Relaxed structures: amorphous Ta50Bi27Pb23 oxide

A learned potential made each cell by melting and quenching, and DFT then relaxed it at 0 K.

A cell of the glass, with its volume free (Bi9O64Pb8Ta17), relaxed in r2SCAN+rVV10:
98
Lattice="11.5664 0 0 0 11.5664 0 0 0 11.5664" pbc="T T T"
Pb 2.714 10.886 0.032
O 6.454 11.37 0.044
O 2.033 1.628 0.206
O 1.645 4.418 0.21
Bi 10.309 11.088 0.151
Bi 10.642 4.436 0.317
Ta 1.924 6.369 0.443
O 5.1 8.912 0.364
O 7.661 7.881 0.603
O 10.719 8.988 0.656
Ta 7.173 9.732 0.89
O 1.978 8.294 0.99
O 4.119 3.534 1.12
Ta 7.192 5.959 1.226
O 8.656 10.387 1.748
O 6.909 4.163 1.762
O 0.156 6.665 1.801
Bi 5.829 2.392 2.065
Ta 0.382 8.639 2.07
O 0.719 10.687 2.064
O 2.717 6.005 2.255
O 8.849 6.144 2.331
Bi 4.52 8.389 2.353
O 5.976 6.646 2.471
Pb 0.436 2.364 2.576
O 6.33 9.534 2.571
O 7.829 1.557 2.845
O 3.793 10.518 2.86
O 2.255 1.199 3.27
O 10.955 4.446 3.292
Ta 10.362 6.205 3.434
O 10.625 8.248 3.51
Ta 2.095 10.824 3.473
O 1.631 8.885 3.631
O 5.128 3.12 3.947
O 2.16 3.733 4.039
Ta 2.458 5.571 4.028
Pb 8.478 9.331 4.098
Ta 8.72 1.377 4.422
O 10.686 1.879 4.466
O 9.565 11.198 4.471
Bi 6.186 5.237 4.696
O 0.865 6.343 4.665
O 4.073 6.005 4.816
Bi 3.385 2.212 4.939
O 9.577 6.212 5.127
O 8.462 3.202 5.238
O 1.879 11.047 5.324
O 7.531 0.795 5.823
Pb 10.683 3.889 5.759
Pb 0.284 8.339 5.794
O 7.063 6.903 5.931
Pb 11.39 0.347 6.226
O 1.222 2.166 6.263
O 9.413 8.692 6.323
O 5.826 4.343 6.617
O 3.285 3.726 6.727
Ta 8.562 7.133 7.003
Bi 7.537 2.452 7.188
Pb 3.616 10.765 7.195
O 9.728 2.286 7.572
O 10.286 6.306 7.689
O 1.094 4.582 7.789
O 1.498 10.36 7.83
Ta 1.993 2.657 7.925
O 3.221 1.227 7.966
Ta 4.522 4.547 8.001
O 1.086 7.511 8.14
O 4.26 6.3 8.259
O 7.917 5.591 8.363
O 7.948 8.219 8.469
Bi 8.824 10.266 8.458
O 6.924 0.722 8.724
Ta 0.205 5.869 8.72
O 10.646 9.196 8.949
O 0.554 2.142 9.042
Ta 1.019 9.237 9.183
O 3.128 3.684 9.343
O 5.808 3.851 9.256
O 4.659 10.598 9.398
Ta 10.223 2.283 9.486
O 9.946 0.437 9.611
O 8.372 3.05 9.721
O 10.797 4.422 9.736
Ta 7.426 4.699 9.862
O 2.745 8.846 9.905
Ta 5.658 0.433 10.036
Bi 4.683 7.892 10.002
O 0.604 6.596 10.563
Pb 9.444 7.748 10.621
O 0.721 10.504 10.642
O 4.532 1.776 10.662
O 8.579 9.945 10.655
O 6.305 5.86 11.033
O 3.517 6.465 11.126
Ta 3.056 3.051 11.289
O 8.638 5.185 11.385
O 10.381 2.368 11.451

A cell of the glass, with its volume free (Bi9O64Pb8Ta17), relaxed in r2SCAN+rVV10:
98
Lattice="11.6604 0 0 0 11.6604 0 0 0 11.6604" pbc="T T T"
O 11.435 11.267 0.254
O 6.023 6.859 0.488
O 8.167 10.511 0.523
Bi 4.358 2.466 0.804
O 3.804 4.549 0.875
Bi 10.324 3.484 0.96
O 0.703 5.101 1.028
O 10.915 8.738 1.098
Ta 6.283 10.754 1.24
O 2.076 0.513 1.322
O 9.036 1.718 1.381
Ta 0.113 6.881 1.415
O 0.288 2.164 1.525
O 3.945 8.028 1.65
O 4.455 10.826 1.829
O 6.665 3.167 1.962
Bi 2.657 9.706 1.983
O 10.148 6.207 2.239
O 6.622 9.053 2.209
Ta 5.626 7.461 2.344
Pb 9.647 10.472 2.437
O 6.986 0.305 2.609
Bi 2.752 4.952 2.645
O 1.365 7.373 2.609
Ta 7.79 2.052 2.897
O 7.291 6.43 2.914
Ta 1.521 1.489 2.958
O 3 2.736 2.951
O 4.693 5.784 3.279
O 11.476 0.411 3.512
Ta 8.972 6.76 3.639
O 9.372 3.052 3.682
O 9.292 8.526 3.822
O 2.369 0.134 3.91
O 0.554 2.812 4.134
Pb 4.615 0.715 4.171
O 5.285 8.026 4.273
O 8.967 0.602 4.391
Ta 10.627 1.751 4.51
O 6.956 2.146 4.707
O 9.31 5.862 5.229
Ta 4.869 6.414 5.179
O 3.187 5.473 5.533
Pb 1.478 10.306 5.647
O 6.404 5.698 5.807
O 3.715 10.679 5.884
Ta 7.703 0.653 5.965
O 3.951 1.958 6.01
O 11.068 1.472 6.27
Bi 7.771 3.987 6.251
O 5.934 0.204 6.433
O 1.427 8.081 6.513
Bi 2.01 3.42 6.57
O 8.555 10.758 6.686
O 4.251 7.409 6.778
O 1.043 5.344 6.927
O 8.252 1.895 7.12
Ta 2.416 6.689 7.098
Ta 3.989 0.445 7.182
Pb 10.556 6.365 7.198
O 1.992 0.554 7.294
Pb 5.848 9.174 7.253
O 11.203 10.774 7.531
O 6.294 3.719 7.843
O 9.465 4.298 7.753
O 9.135 8.239 7.751
Ta 0.184 0.854 8.09
Ta 9.523 9.937 8.145
O 0.539 2.827 8.222
O 3.242 4.182 8.167
O 4.508 10.59 8.428
O 4.365 1.651 8.738
O 10.207 1.44 8.95
Ta 4.881 3.584 8.977
O 2.424 6.867 8.978
Ta 10.383 3.431 9.172
O 6.201 7.932 9.242
O 8.116 10.37 9.377
O 11.293 5.112 9.552
O 0.998 0.359 9.78
O 10.729 9.443 9.752
O 5.062 5.333 9.864
Bi 1.532 5.4 10.393
Pb 4.098 11.343 10.442
Bi 4.601 7.337 10.509
O 9.09 3.548 10.565
O 5.568 3.016 10.741
Bi 7.643 8.73 10.714
Pb 8.208 0.873 10.803
O 11.479 2.725 10.9
O 2.594 2.271 11.111
O 0.66 7.307 11.238
Ta 0.143 9.547 11.272
O 5.764 9.577 11.304
Ta 1.025 1.298 11.478
O 2.044 9.64 11.538
O 6.03 0.535 11.631
Pb 6.901 4.692 11.596

A cell of the glass, with its volume free (Bi10O68Pb8Ta18), relaxed in r2SCAN+rVV10:
104
Lattice="11.9648 0 0 0 11.9648 0 0 0 11.9648" pbc="T T T"
Bi 6.731 5.341 0.131
Ta 11.876 0.466 0.329
O 1.601 8.127 0.395
O 9.119 8.146 0.487
Ta 5.752 9.542 0.533
O 3.043 11.804 0.482
Ta 2.324 10.046 0.711
Ta 1.152 3.372 0.89
O 11.459 6.161 0.935
O 8.69 4.754 1.033
O 3.113 3.025 1.335
O 11.223 3.504 1.296
Ta 1.381 6.504 1.291
O 4.053 9.267 1.253
O 5.378 1.244 1.413
O 3.284 5.989 1.404
O 10.587 0.203 1.548
O 0.986 1.413 1.814
O 7.129 9.743 1.772
Ta 10.232 5.129 1.927
O 6.921 6.964 1.879
Bi 3.364 1.015 2.232
Ta 8.52 8.232 2.355
O 1.652 10.329 2.387
O 1.416 4.535 2.504
O 5.462 4.801 2.641
Ta 3.574 4.595 2.734
O 9.755 6.836 2.773
Pb 8.139 11.659 2.796
O 1.119 7.159 3.015
O 9.353 9.731 3.068
Pb 11.891 9.277 3.543
Pb 11.262 1.587 3.554
Ta 6.656 6.052 3.644
O 10.498 4.459 3.758
O 3.57 2.985 3.961
O 7.639 7.736 4.085
O 7.918 4.788 4.202
O 6.36 11.405 4.229
O 3.12 5.574 4.255
Bi 1.006 5.559 4.704
O 11.643 11.505 4.656
Bi 5.997 1.284 4.959
O 5.566 6.346 5.023
O 1.076 1.947 5.113
O 1.59 9.481 5.245
O 9.034 0.325 5.402
Ta 9.463 4.711 5.413
O 3.951 0.849 5.543
Ta 3.184 2.666 5.843
O 10.12 9.39 5.94
Bi 1.756 11.68 5.888
O 9.319 6.352 6.149
Ta 10.469 11.146 6.18
O 1.884 4.103 6.309
O 11.212 4.291 6.286
Pb 8.024 8.272 6.276
O 8.656 3.264 6.366
O 1.187 6.908 6.399
O 3.853 8.059 6.484
O 10.804 1.627 6.734
Ta 0.32 2.788 6.847
O 4.623 3.245 6.795
Ta 2.159 8.576 6.766
Pb 4.489 5.947 6.944
O 6.858 1.196 6.992
Ta 8.751 1.447 7.073
O 2.086 1.751 7.323
O 0.109 11.208 7.292
O 6.69 6.588 7.709
O 2.574 10.281 7.734
O 9.397 11.612 7.825
O 0.948 8.392 8.422
Bi 0.44 6.307 8.497
O 0.256 3.073 8.73
Pb 6.257 2.992 8.781
O 8.725 1.948 8.93
O 2.487 6.197 9.039
O 4.878 8.312 9.143
O 7.999 8.588 9.324
Ta 6.506 7.292 9.4
Bi 0.844 10.434 9.36
Bi 4.137 10.926 9.376
Pb 2.46 2.358 9.595
O 2.368 0.164 9.655
O 5.326 1.228 9.922
O 10.795 6.984 9.988
Bi 8.941 11.49 10.043
Pb 10.444 2.968 10.246
O 5.372 5.843 10.156
O 10.174 9.728 10.383
Bi 3.558 7.21 10.536
O 7.968 6.386 10.574
Ta 9.391 7.986 10.588
O 2.825 9.658 10.576
O 10.704 0.66 10.692
O 0.736 2.136 11.368
O 6.596 3.115 11.378
O 6.099 8.124 11.427
O 5.653 11.035 11.398
Ta 6.182 1.298 11.675
O 7.883 0.615 11.833
O 1.441 4.887 11.82
O 0.587 10.75 11.865

A cell of the glass, with its volume free (Bi9O64Pb8Ta17), relaxed in r2SCAN+rVV10:
98
Lattice="11.5018 0 0 0 11.5018 0 0 0 11.5018" pbc="T T T"
Ta 3.873 1.25 0.155
O 2.148 1.88 0.645
O 10.589 1.87 0.618
Bi 9.574 3.709 0.826
O 3.673 8.776 0.904
Ta 5.125 9.992 0.889
O 11.337 11.037 1.039
O 7.701 2.524 1.125
O 4.957 2.68 1.095
O 6.832 5.128 1.123
O 0.828 7.326 1.083
O 8.044 7.722 1.079
O 3.302 6.159 1.164
Pb 10.176 9.046 1.311
O 0.311 4.445 1.545
O 4.114 0.004 1.63
Ta 6.4 3.462 2.063
O 9.759 6.147 2.233
Ta 10.496 0.816 2.318
O 6.205 9.756 2.299
Ta 0.142 6.153 2.378
Ta 7.666 6.613 2.5
O 5.69 6.907 2.636
O 9.118 11.147 2.68
Ta 4.012 6.163 2.932
O 9.791 2.577 3.033
O 4.661 4.447 3.227
O 7.689 4.681 3.334
O 1.883 5.862 3.423
O 0.264 0.484 3.591
O 6.44 2.418 3.718
Pb 7.028 11.295 3.776
O 0.003 7.358 3.923
O 7.907 7.666 4.021
Pb 2.37 11.224 3.952
O 3.6 7.299 4.439
Bi 8.671 3.42 4.729
Pb 10.415 9.617 4.767
Ta 1.703 7.426 4.85
O 1.564 9.27 4.977
O 4.906 0.563 5.091
Bi 4.769 2.777 5.064
O 10.108 4.988 5.21
Pb 1.009 3.571 5.435
O 1.866 1.267 5.63
O 8.251 10.245 5.602
O 5.433 9.611 5.929
Bi 7.274 8.428 6.059
O 6.26 3.801 6.21
O 10.014 7.842 6.343
O 10.961 11.171 6.409
O 1.318 6.582 6.46
O 7.947 5.807 6.769
Ta 9.796 6.059 6.816
Ta 4.885 11.164 6.777
O 11.412 2.36 6.951
O 5.06 6.605 7.001
O 2.593 3.914 7.058
Ta 0.897 0.657 7.155
O 2.96 11.023 7.155
O 4.605 1.736 7.312
Ta 6.154 5.239 7.51
O 6.546 0.027 7.748
Bi 9.029 0.025 7.748
O 8.716 2.213 7.801
O 10.745 4.66 7.805
Bi 2.939 6.357 8.106
O 2.696 8.452 8.073
Ta 3.451 2.756 8.297
O 4.725 4.348 8.494
O 1.976 1.619 8.563
O 0.953 10.661 8.572
Ta 10.445 3 8.692
O 7.563 9.12 8.689
O 9.712 6.76 8.753
O 4.71 10.257 8.752
O 10.758 1 8.87
Ta 2.725 10.098 8.975
Bi 11.433 8.12 9.088
O 6.865 5.64 9.249
Ta 6.496 10.498 9.563
Pb 7.225 2.33 9.65
O 7.995 0.156 9.877
O 0.288 3.133 10.03
O 1.301 6.585 9.995
O 9.141 3.424 10.094
Bi 8.127 7.509 10.133
O 3.966 2.553 10.163
O 3.887 6.985 10.195
O 1.813 9.111 10.497
O 3.017 11.416 10.483
O 10.045 8.697 10.599
Bi 0.563 0.752 10.79
Pb 5.182 5.107 10.826
O 6.205 9.154 10.956
O 5.567 0.073 11.068
Pb 1.795 4.079 11.396
Ta 2.51 7.539 11.367

A cell of the glass, with its volume free (Bi9O64Pb8Ta17), relaxed in r2SCAN+rVV10:
98
Lattice="11.5466 0 0 0 11.5466 0 0 0 11.5466" pbc="T T T"
O 5.701 7.756 0.044
O 8.791 8.343 0.025
O 1.231 11.235 0.174
O 7.751 1.15 0.336
Bi 7.78 3.709 0.316
O 2.344 8.465 0.256
O 9.864 10.959 0.646
Pb 0.506 7.179 0.674
O 4.913 0.452 0.793
Ta 4.335 2.25 0.789
O 6.971 10.178 0.78
O 0.017 1.876 0.923
O 7.468 5.831 0.958
O 1.349 4.973 1.158
O 4.16 5.792 1.215
Ta 5.765 6.593 1.694
Bi 11.106 3.806 1.76
Ta 6.576 0.302 1.922
Bi 0.098 11.374 1.903
Bi 8.998 9.316 2.046
O 11.198 9.167 2.172
O 6.198 2.183 2.263
Pb 3.141 9.222 2.28
O 3.978 3.247 2.444
O 8.86 4.041 2.462
O 10.218 6.583 2.679
O 7.419 7.547 2.693
Bi 2.652 5.241 2.824
Ta 8.504 5.829 2.844
O 1.763 7.378 2.775
O 8.214 11.513 2.857
O 6.177 5.1 2.987
O 4.924 7.778 2.992
O 5.592 11.281 3.471
Ta 5.528 3.401 3.776
O 1.173 3.534 3.826
Bi 0.148 7.917 4.077
O 1.536 9.906 4.157
Bi 6.383 8.65 4.464
O 7.319 3.162 4.571
O 8.353 5.734 4.691
Pb 8.666 1.128 4.846
O 9.026 9.005 4.811
O 5.026 1.929 4.889
O 4.368 4.566 4.898
O 0.71 5.965 5.23
O 4.599 9.727 5.313
Ta 4.982 0.078 5.431
O 10.091 3.808 5.412
Ta 0.387 4.168 5.365
O 3.078 0.364 5.69
O 0.254 0.624 5.802
Ta 1.503 10.798 5.802
O 6.967 0.012 5.895
O 6.249 7.051 5.941
Ta 8.163 4.247 6.013
O 3.559 7.053 6.248
O 11.38 9.584 6.242
Ta 4.667 5.561 6.519
Ta 9.578 9.417 6.52
O 6.338 4.469 6.667
O 1.054 3.337 6.898
O 8.41 2.74 7.117
O 7.374 9.095 7.161
O 9.071 11.112 7.188
O 8.481 5.724 7.343
O 2.201 9.858 7.309
Bi 4.009 8.757 7.465
O 5.225 11.465 7.461
Pb 10.807 1.538 7.627
Ta 7.283 7.131 7.666
O 3.715 4.675 7.852
O 9.589 8.049 7.86
Ta 7.042 10.954 7.904
Pb 2.719 2.563 8.114
O 5.597 6.519 8.289
Pb 6.443 2.903 8.613
O 1.169 0.597 9.117
O 7.594 0.752 9.13
O 2.918 7.861 9.133
Pb 10.139 4.387 9.306
O 6.105 9.883 9.422
O 7.681 7.613 9.508
O 7.879 4.08 9.736
O 1.039 3.209 9.815
Ta 9.8 8.182 9.824
O 8.627 10.085 9.795
Pb 3.808 6.07 10.025
O 11.407 9.094 9.992
O 10.377 6.489 10.052
Bi 1.954 9.712 10.098
O 10.347 1.273 10.197
Ta 8.913 0.245 10.726
Ta 0.911 1.592 10.704
Ta 6.95 8.944 10.821
O 5.311 3.19 11.133
O 2.706 1.99 11.475
O 9.948 4.077 11.518

A cell of the glass, with its volume free (Bi10O68Pb8Ta18), relaxed in r2SCAN+rVV10:
104
Lattice="11.6793 0 0 0 11.6793 0 0 0 11.6793" pbc="T T T"
O 11.495 0.71 0.01
O 8.743 1.421 0.038
O 3.239 11.605 0.182
O 8.051 3.954 0.61
Ta 1.837 4.281 0.738
O 3.119 5.728 0.663
Pb 7.056 11.496 0.811
Ta 6.909 7.381 1.006
Bi 3.619 9.444 0.98
O 4.926 7.692 1.151
Ta 10.152 1.24 1.29
O 6.099 1.677 1.627
O 10.412 3.105 1.72
O 9.879 10.995 1.744
O 1.653 2.672 1.828
O 6.212 5.714 1.825
O 8.574 7.01 1.822
Bi 3.611 1.354 1.881
Ta 4.313 5.994 2.218
O 0.189 8.153 2.167
O 5.01 10.744 2.206
O 0.892 5.167 2.384
Bi 0.708 10.728 2.364
Bi 8.734 4.602 2.536
O 4.059 4.203 2.663
O 8.64 1.414 2.823
O 6.771 8.687 2.77
O 11.333 0.937 3.005
O 2.737 6.924 3.009
O 2.446 0.124 3.238
Ta 0.76 6.9 3.306
Ta 6.747 1.734 3.421
O 6.982 3.658 3.394
Bi 0.301 3.088 3.533
Ta 5.743 9.946 3.831
O 6.942 11.457 3.855
O 4.026 9.025 3.971
Bi 9.621 11.373 4.038
O 4.887 1.745 4.05
O 4.909 6.455 4.098
Pb 8.703 8.055 4.093
O 11.526 10.206 4.181
O 10.977 6.267 4.381
O 9.709 3.705 4.752
Pb 5.132 4.129 4.801
O 2.15 3.043 4.89
Ta 3.468 7.471 4.946
O 1.545 7.894 4.893
O 8.445 6.176 5.253
Pb 3.187 0.87 5.41
O 7.301 2.104 5.416
O 6.676 9.008 5.495
O 4.927 10.804 5.605
O 10.151 1.11 5.663
O 2.965 5.676 5.755
Ta 9.999 5.352 5.902
Ta 8.93 2.419 6.231
Pb 1.06 9.887 6.177
O 0.224 4.431 6.323
Ta 2.077 4.196 6.46
O 4.168 8.155 6.577
O 10.77 9.089 6.835
Ta 5.501 9.576 6.951
O 3.285 2.81 7.186
O 9.167 4.098 7.188
O 10.417 6.446 7.445
Pb 9.246 10.857 7.624
O 8.383 1.52 7.839
O 1.385 8.258 7.811
O 6.658 10.883 7.907
O 10.92 0.417 8.33
Bi 6.263 1.439 8.422
O 2.136 4.695 8.406
Ta 11.25 8.023 8.402
O 4.183 10.29 8.38
O 6.369 8.517 8.575
Bi 7.855 6.303 9.117
O 1.216 2.462 9.172
Ta 3.215 3.055 9.19
Bi 11.529 4.664 9.193
O 4.78 4.014 9.283
Pb 2.739 7.306 9.322
O 3.857 1.246 9.394
O 9.343 7.723 9.521
O 1.584 11.491 9.512
O 0.439 6.726 9.627
O 11.154 9.497 9.619
Ta 0.127 1.063 9.755
O 7.163 2.957 9.837
Ta 6.604 9.963 9.835
O 8.523 10.396 9.916
O 10.431 2.542 10.043
O 9.285 4.929 10.009
Ta 3.32 10.998 9.965
O 6.34 0.236 10.171
O 2.616 9.275 10.589
Ta 8.77 3.196 10.71
O 6.875 6.274 11.03
O 5.038 9.909 10.986
Bi 9.735 9.106 11.142
O 2.938 3.279 11.184
O 0.449 4.533 11.289
O 7.313 8.829 11.427
Pb 5.676 4.056 11.498
